Relaxed structures from a DFT study of these cases:
- an O vacancy with added H near the interface of amorphous Al2O3 on amorphous InGaZnO4
- an O vacancy near the interface of amorphous Al2O3 on amorphous InGaZnO4

They can include metastable forms and reference structures, such as a clean host or a free molecule. Learned potentials proposed many of the starting structures, and made any amorphous part.

A periodic cell (Al52Ga20HIn20O157Zn20, charge +1), relaxed in r2SCAN:
270
Lattice="11 0 0 0 11 0 0 0 25.6374" pbc="T T T"
O 7.594 9.498 0.23
O 0.262 9.926 0.248
Ga 8.354 3.755 0.29
In 2.579 3.976 0.485
O 5.664 7.208 0.485
Zn 3.543 0.571 0.72
Zn 6.97 0.247 0.769
In 3.602 7.583 1.03
O 8.972 5.348 1.064
Ga 5.698 5.352 1.085
O 1.422 7.707 1.064
In 9.411 9.084 1.078
O 5.848 3.287 1.244
O 3.84 5.446 1.235
In 10.965 6.146 1.153
O 3.08 2.246 1.642
O 9.11 2.674 1.6
O 3.348 9.84 1.615
O 0.406 0.969 1.742
Zn 0.019 2.893 1.653
Zn 1.473 9.645 1.843
O 0.95 4.486 2.16
O 5.822 0.307 2.386
O 9.66 7.534 2.531
O 8.784 10.617 2.461
Ga 5.823 2.137 2.618
O 6.397 5.62 2.846
Zn 8.455 5.82 2.944
O 4.34 7.721 3.05
Ga 10.368 0.304 3.097
Ga 2.851 2.049 3.448
Zn 8.886 2.887 3.512
O 0.398 9.722 3.482
In 4.28 9.897 3.514
O 1.077 6.733 3.662
O 7.199 2.096 3.834
O 4.602 2.697 3.91
Zn 5.016 4.716 3.993
Ga 1.349 4.891 3.963
Ga 10.746 7.971 3.978
O 2.893 0.374 4.145
O 9.358 4.577 4.243
Zn 2.907 7.128 4.228
In 7.394 10.938 4.173
O 1.616 3.024 4.343
In 6.049 7.352 4.321
O 10.114 1.471 4.491
O 3.218 5.197 4.544
O 6.033 9.411 4.487
O 7.941 6.913 5.019
Zn 1.602 10.189 5.033
O 2.968 8.836 5.106
Ga 5.705 2.44 5.539
O 6.189 4.241 5.524
O 8.789 10.076 5.499
Zn 0.13 2.968 5.667
O 10.666 8.123 5.771
O 0.859 4.933 5.881
O 6.578 0.908 5.956
In 8.296 5 5.97
O 5.046 6.827 6.121
In 2.791 4.078 6.392
In 9.782 0.563 6.516
O 4.125 2.348 6.593
In 8.685 8.252 6.623
O 0.837 10.754 6.727
Zn 0.295 6.542 6.755
In 3.865 8.298 6.936
O 9.711 2.653 7.018
Zn 2.722 0.943 7.106
O 1.486 2.549 7.174
O 4.13 10.402 7.307
Zn 5.653 5.41 7.383
O 9.415 6.301 7.398
O 1.746 7.691 7.61
In 6.344 10.826 7.681
O 7.425 4.444 7.792
O 7.032 8.816 7.802
Ga 0.81 9.302 7.902
O 3.997 4.527 8.037
O 8.426 0.423 8.156
In 8.071 2.564 8.515
O 6.059 1.89 8.642
Ga 4.392 2.724 8.561
O 10.107 9.038 8.606
In 0.236 3.057 8.805
Zn 8.531 5.521 9.034
O 4.186 8.325 9.045
O 3.31 1.176 9.112
Ga 3.86 10.221 9.218
O 5.929 6.113 9.273
O 1.943 9.766 9.352
O 10.933 1.105 9.497
O 9.428 3.812 9.648
Zn 2.251 7.601 9.584
In 6.298 8.15 9.661
O 5.679 10.397 9.815
O 1.69 3.898 10.006
In 9.339 10.943 10.018
Zn 1.628 0.525 10.106
Ga 9.985 7.902 10.13
O 8.315 7.07 10.229
Ga 4.689 5.283 10.332
O 4.532 3.417 10.384
O 0.485 6.921 10.374
Zn 6.087 1.282 10.553
O 8.041 1.522 10.586
O 3.199 6.401 10.761
Ga 2.874 3.003 11.192
O 9.756 9.367 11.299
In 1.204 5.324 11.598
O 2.168 1.395 11.692
In 9.179 2.853 11.721
O 3.391 9.348 11.81
O 5.436 5.918 12.015
Zn 7.529 6.274 11.964
Ga 4.227 7.499 11.967
O 5.902 8.474 11.951
O 5.206 1.216 12.236
O 10.958 3.662 12.248
O 8.117 4.532 12.404
Zn 5.011 10.317 12.365
O 2.831 4.226 12.538
O 10.101 1.055 12.742
Ga 0.922 1.264 13.022
Ga 9.798 8.934 13.101
O 8.309 7.737 13.22
Ga 2.292 9.107 13.299
Zn 4.353 4.886 13.421
O 0.548 8.266 13.409
O 3.26 7.351 13.502
O 0.595 5.596 13.649
Ga 5.921 2.028 13.682
O 7.776 2.173 13.768
Ga 6.694 8.424 13.76
O 1.522 10.74 13.878
O 5.866 3.831 14.027
Al 0.054 3.979 14.033
Al 7.748 4.048 14.059
O 6.252 10.177 14.054
O 0.974 2.498 14.341
Al 0.659 6.976 14.642
O 9.493 9.926 14.603
In 9.303 1.057 14.776
O 9.443 3.793 14.843
O 7.473 5.563 15.049
O 3.118 9.233 15.103
O 5.744 7.598 15.223
O 4.127 5.69 15.34
Al 3.647 7.503 15.316
O 5.313 1.435 15.37
O 10.222 7.227 15.614
Al 1.933 10.437 15.605
O 1.981 6.772 15.748
Al 6.184 10.916 15.654
O 3.071 3.39 15.835
Al 5.827 5.676 15.821
Al 8.664 6.475 16.039
Al 1.411 2.51 16.08
O 0.673 4.253 16.129
Al 2.459 5.044 16.086
Al 9.838 8.963 16.068
O 7.817 0.3 16.226
O 2.243 0.977 16.304
Al 4.601 2.751 16.401
O 8.197 8.223 16.365
O 0.486 9.651 16.365
O 10.534 1.855 16.484
Al 9.836 3.567 16.664
O 5.744 4.089 16.779
O 5.548 9.745 16.802
Al 6.522 8.202 16.927
O 8.074 2.799 17.248
O 8.938 5.136 17.202
O 3.969 7.653 17.299
O 6.641 6.373 17.378
Al 7.283 4.317 17.615
O 2.747 10.164 17.741
Al 7.893 1.142 17.774
Al 4.2 9.299 17.834
O 4.298 1.918 17.921
O 2.543 5.204 17.864
Al 2.636 1.04 18.128
O 1.546 2.555 18.067
Al 1.002 9.568 18.072
Al 2.752 6.865 18.349
O 10.324 3.498 18.506
O 10.188 9.073 18.537
Al 10.882 1.771 18.624
Al 1.169 4.288 18.622
O 1.391 7.94 18.591
O 6.486 0.532 18.691
O 6.755 8.488 18.718
O 0.86 0.181 18.839
O 9.315 0.798 18.758
O 0.138 5.73 18.915
Al 7.21 6.773 19.142
Al 9.47 5.028 19.209
O 7.461 4.726 19.336
O 8.948 6.813 19.331
Al 10.695 7.423 19.266
Al 5.106 1.51 19.462
O 4.564 9.327 19.635
Al 9.482 10.28 19.639
Al 6.39 9.943 19.791
O 3.338 0.897 19.893
O 3.481 6.725 19.972
O 1.923 4.204 20.334
O 5.974 6.388 20.383
O 0.443 1.895 20.452
O 5.98 2.796 20.455
O 7.995 10.174 20.51
Al 0.961 0.181 20.713
Al 6.183 4.623 20.778
Al 4.86 7.748 20.774
O 5.538 0.33 20.93
O 9.769 4.694 20.948
O 2.084 9.744 20.873
Al 3.756 10.462 20.875
O 0.077 7.471 21.004
Al 2.962 5.447 21.069
O 10.441 10.341 21.078
Al 1.31 2.979 21.461
O 6.205 8.79 21.481
Al 6.662 1.651 21.731
O 4.401 4.558 21.694
Al 1.635 8.123 21.748
Al 0.045 5.766 21.802
O 3.629 8.195 22.042
O 1.811 6.263 22.129
Al 7.614 9.613 22.14
O 8.263 2.377 22.22
O 7.179 4.821 22.317
Al 8.878 4.187 22.4
O 0.992 0.437 22.536
O 2.715 2.381 22.483
O 0.473 3.963 22.63
Al 4.169 3.279 22.898
Al 10.596 10.224 22.868
O 3.832 10.749 22.889
O 7.171 0.181 22.994
O 9.071 9.063 22.992
O 5.522 2.102 23.095
O 9.78 5.924 23.095
Al 2.431 0.833 23.333
O 0.771 8.842 23.26
H 5.122 6.353 23.509
Al 3.909 8.952 23.561
Al 5.493 0.196 23.719
Al 6.58 5.757 23.708
Al 8.644 1.651 23.827
Al 9.277 7.451 23.764
O 7.547 7.198 24.139
O 9.991 0.523 24.177
O 9.321 3.528 24.187
O 5.486 9.379 24.208
Al 0.106 3.925 24.32
O 4.123 3.498 24.648
O 2.855 8.388 24.787
O 2.143 0.53 24.991
Al 1.024 8.446 25.016
Al 5.732 2.713 25.145
O 6.683 4.602 25.093
Al 6.56 8.308 25.133
O 7.494 1.986 25.176
O 1.005 5.153 25.188
O 10.257 7.677 25.227
O 5.212 0.901 25.331
O 0.599 2.577 25.339
Al 0.422 0.754 25.516

A periodic cell (Al52Ga20HIn20O157Zn20, charge +1), relaxed in r2SCAN:
270
Lattice="11 0 0 0 11 0 0 0 25.6374" pbc="T T T"
O 7.621 9.455 0.203
O 0.292 9.95 0.28
In 2.587 3.982 0.498
O 5.723 7.225 0.604
Zn 6.893 0.165 0.673
Zn 3.572 0.533 0.698
Ga 8.082 3.569 0.663
Ga 5.768 5.388 0.998
O 9.061 5.14 1.129
In 3.597 7.54 1.083
O 1.412 7.713 1.131
In 9.427 9.089 1.14
O 6.085 3.211 1.16
O 3.911 5.404 1.248
In 10.985 6.121 1.168
O 3.17 2.242 1.607
O 3.368 9.78 1.565
Zn 10.922 2.918 1.669
O 0.448 0.994 1.791
O 9.051 2.489 1.785
Zn 1.5 9.652 1.871
O 5.718 0.292 2.232
O 0.986 4.446 2.15
O 9.69 7.468 2.536
Ga 5.816 2.078 2.575
O 8.844 10.532 2.59
O 6.454 5.554 2.809
Zn 8.498 5.764 2.977
Ga 10.424 0.305 3.148
O 4.373 7.691 3.081
Ga 2.874 2.016 3.402
O 0.435 9.692 3.506
In 4.348 9.877 3.455
Zn 8.867 2.776 3.699
O 1.136 6.69 3.673
O 7.143 1.98 3.86
O 4.626 2.68 3.867
Zn 5.058 4.69 3.96
Ga 1.39 4.846 3.957
Ga 10.8 7.924 3.972
O 2.934 0.331 4.073
O 1.65 2.972 4.328
O 9.363 4.507 4.28
Zn 2.953 7.1 4.291
In 6.106 7.332 4.304
In 7.53 10.897 4.33
O 6.122 9.405 4.405
O 3.256 5.157 4.536
O 10.117 1.4 4.591
O 7.985 6.895 5.028
Zn 1.669 10.159 5.018
O 3.05 8.827 5.124
Ga 5.752 2.383 5.51
O 6.223 4.193 5.504
Zn 0.143 2.876 5.659
O 8.861 10.079 5.715
O 10.719 8.058 5.761
O 0.874 4.859 5.862
In 8.298 4.984 5.986
O 6.671 0.905 6.059
O 5.099 6.795 6.106
In 2.812 4.004 6.344
O 4.15 2.287 6.548
Zn 0.338 6.475 6.737
In 8.76 8.207 6.698
O 0.944 10.698 6.736
In 9.883 0.487 6.82
In 3.953 8.275 6.952
Zn 2.763 0.879 7.094
O 9.73 2.609 7.08
O 1.508 2.497 7.161
O 4.207 10.366 7.345
Zn 5.656 5.372 7.38
O 9.455 6.228 7.396
O 1.835 7.6 7.582
O 7.422 4.427 7.807
O 7.03 8.771 7.812
Ga 0.881 9.197 7.849
In 6.413 10.807 7.779
O 3.997 4.48 8.001
O 8.441 0.392 8.402
In 8.057 2.554 8.539
Ga 4.381 2.693 8.526
O 10.167 8.888 8.459
O 6.043 1.88 8.651
In 0.247 3.059 8.772
Zn 8.534 5.519 9.033
O 3.315 1.151 9.093
O 4.218 8.287 9.076
Ga 3.878 10.179 9.245
O 10.924 1.046 9.336
O 5.928 6.075 9.283
O 1.963 9.713 9.33
O 9.456 3.836 9.648
Zn 2.262 7.549 9.569
In 6.319 8.118 9.669
O 5.665 10.398 9.905
Zn 1.616 0.506 10.003
O 1.673 3.897 10.005
Ga 9.992 7.924 10.059
O 8.319 7.076 10.216
Ga 4.69 5.255 10.343
In 9.366 0.198 10.41
O 4.514 3.389 10.377
O 0.479 6.923 10.369
Zn 5.997 1.374 10.57
O 7.931 1.722 10.661
O 3.187 6.361 10.771
Ga 2.852 2.988 11.18
O 9.743 9.352 11.258
O 2.127 1.371 11.618
In 1.198 5.325 11.595
In 9.151 3.036 11.698
O 3.402 9.335 11.79
O 5.411 5.896 12.025
Zn 7.493 6.349 11.965
Ga 4.215 7.482 11.966
O 5.909 8.434 11.976
O 5.167 1.214 12.271
O 10.975 3.642 12.28
Zn 5.047 10.304 12.292
O 10.069 0.996 12.451
O 8.101 4.635 12.452
O 2.8 4.178 12.561
Ga 0.869 1.236 12.925
Ga 9.796 8.92 13.057
O 8.299 7.762 13.239
Ga 2.287 9.121 13.274
Zn 4.339 4.848 13.419
O 0.539 8.276 13.383
O 3.235 7.359 13.493
O 0.556 5.609 13.617
Ga 5.936 2.005 13.696
O 7.802 2.187 13.754
Ga 6.68 8.441 13.788
O 1.48 10.743 13.84
O 5.864 3.81 14.025
Al 0.044 3.99 14.076
Al 7.718 4.077 14.078
O 6.258 10.197 14.061
O 0.763 2.362 14.34
O 9.497 9.985 14.526
Al 0.638 6.988 14.612
In 9.318 1.099 14.76
O 9.402 3.822 14.85
O 7.431 5.585 15.065
O 3.069 9.243 15.089
O 5.716 7.609 15.235
O 4.1 5.693 15.32
Al 3.611 7.514 15.307
O 5.326 1.446 15.393
O 10.188 7.262 15.563
Al 1.881 10.445 15.586
O 1.948 6.775 15.726
Al 6.19 10.924 15.671
O 3.038 3.376 15.774
Al 5.789 5.703 15.838
O 0.66 4.25 15.984
Al 2.434 5.04 16.042
Al 8.642 6.503 16.02
Al 9.798 9.002 15.99
Al 1.365 2.502 16.055
O 7.839 0.312 16.218
O 2.198 0.982 16.29
O 8.169 8.258 16.339
Al 4.568 2.759 16.395
O 0.42 9.684 16.368
O 10.489 1.88 16.514
Al 9.774 3.582 16.662
O 5.7 4.111 16.789
O 5.52 9.754 16.799
Al 6.496 8.216 16.933
O 8.044 2.841 17.228
O 8.926 5.178 17.197
O 3.928 7.668 17.269
O 6.625 6.384 17.393
Al 7.246 4.358 17.624
O 2.696 10.174 17.72
Al 7.882 1.178 17.762
O 2.498 5.211 17.815
Al 4.153 9.316 17.82
O 4.242 1.934 17.915
O 1.519 2.598 18.036
Al 2.59 1.05 18.127
Al 0.952 9.598 18.083
Al 2.705 6.875 18.313
O 10.313 3.547 18.481
O 6.458 0.569 18.632
Al 10.862 1.816 18.613
O 1.361 7.965 18.586
O 10.185 9.12 18.618
Al 1.174 4.313 18.66
O 6.733 8.5 18.712
O 0.84 0.237 18.826
O 9.292 0.863 18.776
O 0.142 5.768 18.924
Al 9.47 5.078 19.168
Al 7.202 6.795 19.161
O 7.476 4.73 19.345
O 8.94 6.838 19.342
Al 10.685 7.463 19.309
Al 5.069 1.536 19.45
O 4.524 9.35 19.608
Al 9.466 10.35 19.668
Al 6.356 9.98 19.751
O 3.264 0.905 19.903
O 3.473 6.734 19.913
O 1.967 4.242 20.329
O 5.971 6.397 20.387
O 0.448 1.98 20.453
O 5.924 2.815 20.472
O 7.96 10.204 20.488
Al 0.988 0.251 20.702
Al 4.835 7.776 20.705
O 5.503 0.346 20.841
Al 6.162 4.643 20.83
O 9.816 4.676 20.914
O 2.034 9.755 20.87
Al 3.723 10.473 20.93
Al 2.958 5.516 21.073
O 0.023 7.485 21.062
O 10.44 10.454 21.087
O 6.175 8.794 21.433
Al 1.366 3.032 21.475
O 4.41 4.689 21.737
Al 6.516 1.579 21.787
Al 1.615 8.183 21.785
Al 0 5.78 21.87
Al 8.862 3.735 22.016
O 3.613 8.206 22.001
O 8.27 2.052 22.086
O 1.793 6.316 22.142
Al 7.553 9.64 22.103
O 7.356 4.7 22.235
O 1.029 0.52 22.527
O 2.748 2.502 22.533
O 0.517 4.05 22.624
O 3.842 10.918 22.761
Al 10.611 10.329 22.859
O 6.903 0.077 22.988
Al 4.198 3.426 22.954
O 9.042 9.207 22.966
O 5.657 2.426 23.117
O 9.678 6.043 23.178
Al 2.486 0.898 23.325
O 0.684 8.866 23.299
Al 4.118 7.913 23.643
Al 5.312 10.777 23.737
Al 8.716 1.706 23.835
Al 7.851 5.465 23.774
H 4.864 6.505 23.752
Al 9.394 7.683 23.759
O 9.267 3.541 23.854
O 10.008 0.538 24.177
O 7.687 7.194 24.159
O 5.385 9.08 24.223
Al 0.026 3.932 24.288
O 4.151 3.51 24.726
O 2.813 8.13 24.764
O 2.142 0.636 24.993
Al 5.75 2.586 24.983
O 6.925 4.672 25.108
Al 6.616 8.194 25.142
Al 1.045 8.446 25.054
O 5.2 0.799 25.19
O 7.553 1.932 25.162
O 0.976 5.123 25.181
O 10.28 7.711 25.285
O 0.383 2.584 25.353
Al 0.429 0.772 25.547

A periodic cell (Al52Ga20HIn20O157Zn20, charge +1), relaxed in r2SCAN:
270
Lattice="11 0 0 0 11 0 0 0 25.6374" pbc="T T T"
O 7.583 9.497 0.225
O 0.255 9.924 0.237
Ga 8.347 3.751 0.279
In 2.57 3.978 0.474
O 5.653 7.208 0.479
Zn 3.536 0.576 0.718
Zn 6.965 0.25 0.763
In 3.591 7.583 1.027
O 8.958 5.346 1.055
Ga 5.688 5.351 1.074
In 10.951 6.143 1.149
O 1.411 7.705 1.063
In 9.401 9.084 1.068
O 5.833 3.291 1.235
O 3.83 5.445 1.231
O 3.068 2.252 1.639
O 9.104 2.673 1.593
Zn 0.013 2.893 1.642
O 3.337 9.846 1.613
O 0.399 0.968 1.731
Zn 1.462 9.649 1.833
O 0.938 4.488 2.159
O 5.813 0.311 2.383
O 8.77 10.622 2.445
O 9.646 7.536 2.526
Ga 5.81 2.142 2.609
O 6.385 5.625 2.838
Zn 8.441 5.821 2.933
O 4.325 7.725 3.046
Ga 10.354 0.308 3.081
Ga 2.837 2.055 3.444
Zn 8.876 2.894 3.501
O 0.384 9.727 3.474
In 4.264 9.902 3.51
O 1.063 6.738 3.662
O 7.188 2.105 3.824
O 4.59 2.702 3.903
Zn 5.002 4.722 3.98
Ga 1.338 4.897 3.959
Ga 10.732 7.977 3.971
O 2.88 0.382 4.143
O 9.348 4.583 4.235
Zn 2.893 7.134 4.226
In 7.375 10.944 4.156
O 1.609 3.032 4.347
In 6.034 7.356 4.311
O 10.106 1.477 4.473
O 3.208 5.204 4.541
O 6.017 9.415 4.486
O 7.925 6.917 5.01
Zn 1.585 10.197 5.026
O 2.952 8.844 5.101
Ga 5.693 2.449 5.529
O 6.176 4.25 5.513
O 8.773 10.078 5.476
Zn 0.122 2.98 5.666
O 10.651 8.133 5.766
O 6.565 0.916 5.944
O 0.85 4.944 5.881
In 8.284 5.005 5.959
O 5.035 6.84 6.118
In 2.781 4.087 6.39
In 9.768 0.571 6.482
O 4.117 2.357 6.591
In 8.666 8.256 6.604
Zn 0.282 6.554 6.75
O 0.821 10.765 6.722
In 3.852 8.311 6.929
O 9.701 2.657 7.003
Zn 2.709 0.956 7.107
O 1.476 2.558 7.175
O 4.114 10.417 7.3
Zn 5.643 5.421 7.374
O 9.401 6.312 7.391
O 1.732 7.708 7.607
In 6.332 10.832 7.666
O 7.411 4.45 7.781
O 7.028 8.826 7.799
Ga 0.801 9.318 7.902
O 3.993 4.537 8.031
O 8.419 0.429 8.126
In 8.063 2.564 8.492
O 6.055 1.891 8.634
Ga 4.391 2.734 8.553
O 10.1 9.056 8.618
In 0.231 3.062 8.811
Zn 8.515 5.527 9.023
O 4.176 8.341 9.037
O 3.303 1.19 9.121
Ga 3.852 10.239 9.21
O 5.926 6.127 9.266
O 1.935 9.784 9.352
O 10.928 1.119 9.526
O 9.406 3.808 9.629
Zn 2.252 7.624 9.578
In 6.289 8.162 9.657
O 5.672 10.403 9.802
O 1.706 3.907 9.986
In 9.338 10.919 9.971
Zn 1.622 0.531 10.135
Ga 9.981 7.905 10.136
O 8.314 7.073 10.227
Ga 4.692 5.293 10.331
O 4.543 3.426 10.375
O 0.491 6.938 10.372
Zn 6.086 1.277 10.544
O 8.042 1.491 10.575
O 3.201 6.419 10.755
Ga 2.882 3.006 11.175
O 9.757 9.376 11.302
In 1.241 5.35 11.577
O 2.168 1.413 11.714
In 9.159 2.837 11.694
O 3.382 9.363 11.821
O 5.896 8.488 11.947
O 5.437 5.929 12.01
Zn 7.525 6.27 11.959
Ga 4.225 7.512 11.971
O 5.218 1.223 12.235
O 10.938 3.699 12.153
O 8.124 4.528 12.401
Zn 5.005 10.328 12.376
O 2.845 4.24 12.513
O 10.122 1.114 12.786
Ga 0.945 1.295 13.069
Ga 9.795 8.925 13.099
O 8.303 7.734 13.21
Ga 2.283 9.118 13.31
Zn 4.352 4.895 13.423
O 0.549 8.26 13.41
O 3.257 7.352 13.502
Ga 5.927 2.037 13.684
O 0.621 5.578 13.659
O 7.784 2.189 13.793
Ga 6.692 8.428 13.758
Al 10.994 3.982 13.902
O 1.513 10.756 13.902
O 5.868 3.84 14.014
Al 7.75 4.06 14.061
O 6.252 10.182 14.053
O 0.989 2.602 14.341
Al 0.663 6.968 14.645
O 9.486 9.915 14.597
In 9.296 1.043 14.79
O 9.471 3.858 14.84
O 7.464 5.571 15.046
O 3.111 9.236 15.1
O 5.739 7.608 15.22
O 4.131 5.696 15.34
Al 3.65 7.508 15.317
O 5.311 1.44 15.368
O 10.22 7.22 15.606
Al 1.935 10.438 15.631
Al 6.179 10.919 15.654
O 3.065 3.4 15.846
Al 5.827 5.683 15.83
O 1.983 6.77 15.752
Al 8.663 6.467 16.039
Al 1.392 2.528 16.099
Al 2.484 5.057 16.115
Al 9.833 8.956 16.066
O 7.814 0.283 16.231
O 2.232 0.994 16.297
O 10.524 1.864 16.435
Al 4.594 2.751 16.404
O 0.699 4.26 16.38
O 8.194 8.216 16.363
O 0.475 9.65 16.369
Al 9.839 3.569 16.673
O 5.74 4.088 16.775
O 5.542 9.751 16.801
Al 6.518 8.207 16.928
O 8.064 2.786 17.228
O 8.918 5.128 17.204
O 3.969 7.668 17.297
O 6.626 6.381 17.38
Al 7.277 4.3 17.617
O 2.733 10.167 17.718
Al 7.893 1.135 17.775
Al 4.195 9.311 17.835
O 4.293 1.912 17.919
O 2.602 5.22 17.885
Al 2.627 1.04 18.131
O 1.53 2.523 18.101
Al 0.987 9.562 18.077
Al 2.764 6.88 18.36
O 10.281 3.471 18.526
Al 1.135 4.307 18.49
O 10.177 9.062 18.535
O 1.389 7.94 18.593
O 6.483 0.531 18.693
Al 10.881 1.773 18.689
O 6.756 8.493 18.717
O 9.317 0.789 18.756
O 0.849 0.164 18.86
O 0.109 5.732 18.863
Al 7.201 6.774 19.14
Al 9.459 5.02 19.211
O 7.446 4.717 19.334
O 8.934 6.807 19.341
Al 10.685 7.412 19.259
Al 5.099 1.504 19.461
O 4.56 9.331 19.633
Al 9.479 10.27 19.641
Al 6.387 9.943 19.793
O 3.337 0.885 19.89
O 3.477 6.746 19.985
O 1.882 4.224 20.294
O 5.967 6.389 20.382
O 0.425 1.873 20.487
O 5.97 2.792 20.45
O 7.99 10.18 20.514
Al 0.955 0.16 20.731
Al 6.169 4.62 20.771
Al 4.857 7.747 20.785
O 5.535 0.328 20.933
O 9.766 4.692 20.947
O 2.084 9.732 20.876
Al 3.752 10.455 20.88
Al 2.943 5.438 21.041
O 0.082 7.45 20.993
O 10.434 10.319 21.084
Al 1.305 3.002 21.431
O 6.203 8.791 21.48
Al 6.653 1.653 21.726
O 4.385 4.551 21.672
Al 1.636 8.107 21.747
Al 0.049 5.755 21.802
O 1.817 6.256 22.13
O 3.631 8.203 22.05
Al 7.609 9.615 22.142
O 8.255 2.375 22.212
O 7.168 4.818 22.309
Al 8.867 4.186 22.393
O 2.701 2.38 22.463
O 0.988 0.403 22.552
O 0.478 3.969 22.624
Al 4.154 3.279 22.884
Al 10.588 10.206 22.874
O 3.826 10.757 22.892
O 7.168 0.185 22.999
O 9.06 9.057 22.997
O 5.514 2.106 23.091
O 9.777 5.918 23.094
Al 2.423 0.84 23.33
O 0.757 8.815 23.257
H 5.111 6.347 23.498
Al 3.899 8.963 23.567
Al 5.487 0.199 23.718
Al 6.57 5.755 23.699
Al 8.631 1.642 23.818
Al 9.27 7.443 23.762
O 7.537 7.194 24.135
O 9.979 0.519 24.175
O 9.314 3.525 24.177
O 5.479 9.383 24.207
Al 0.097 3.927 24.31
O 4.108 3.497 24.636
O 2.845 8.395 24.791
O 2.14 0.539 24.99
Al 1.014 8.437 25.014
Al 5.722 2.718 25.134
O 6.67 4.599 25.083
Al 6.551 8.307 25.128
O 7.486 1.989 25.17
O 0.993 5.154 25.185
O 10.244 7.672 25.229
O 5.205 0.905 25.329
O 0.59 2.579 25.329
Al 0.414 0.754 25.504
